Relaxed crystal structures

SrNiN (Pnma), relaxed in r2SCAN:
{"group": "Pnma", "cell": {"a": 9.071, "b": 13.212, "c": 5.215}, "sites": [["Sr", "4c", 0.0082, 0.25, 0.0059], ["Sr", "8d", 0.1676, 0.5867, 0.5227], ["Ni", "4a", 0, 0, 0], ["Ni", "8d", 0.1602, 0.1606, 0.5356], ["N", "4c", 0.2401, 0.25, 0.3086], ["N", "8d", 0.0801, 0.0776, 0.7647]]}

Li3Ni2N2 (Pmm2), relaxed in r2SCAN:
{"group": "Pmm2", "cell": {"a": 3.429, "b": 3.776, "c": 6.522}, "sites": [["N", "1a", 0, 0, 0], ["N", "1b", 0, 0.5, 0.4717], ["Ni", "1c", 0.5, 0, 0.0017], ["Ni", "1d", 0.5, 0.5, 0.4699], ["Li", "1a", 0, 0, 0.3199], ["Li", "1a", 0, 0, 0.6886], ["Li", "1b", 0, 0.5, 0.0758]]}

Mn3Ni2N (P4132), relaxed in r2SCAN:
{"group": "P4_132", "cell": {"a": 6.417}, "sites": [["Mn", "12d", 0.125, 0.2061, 0.4561], ["Ni", "8c", 0.0715, 0.0715, 0.0715], ["N", "4a", 0.375, 0.375, 0.375]]}

NiMnN2 (R-3m), relaxed in r2SCAN:
{"group": "R-3m", "cell": {"a": 2.83, "c": 17.187}, "sites": [["Ni", "3a", 0, 0, 0], ["Mn", "3b", 0, 0, 0.5], ["N", "6c", 0, 0, 0.1044]]}

Mn3Ni3N2 (C2), relaxed in r2SCAN:
{"group": "C2", "cell": {"a": 8.68, "b": 4.719, "c": 5.268, "beta": 126.51}, "sites": [["Mn", "2a", 0, 0, 0], ["Mn", "4c", 0.1554, 0.5121, 0.9767], ["Ni", "2b", 0, 0.1198, 0.5], ["Ni", "4c", 0.1959, 0.6847, 0.504], ["N", "4c", 0.2365, 0.3534, 0.7409]]}
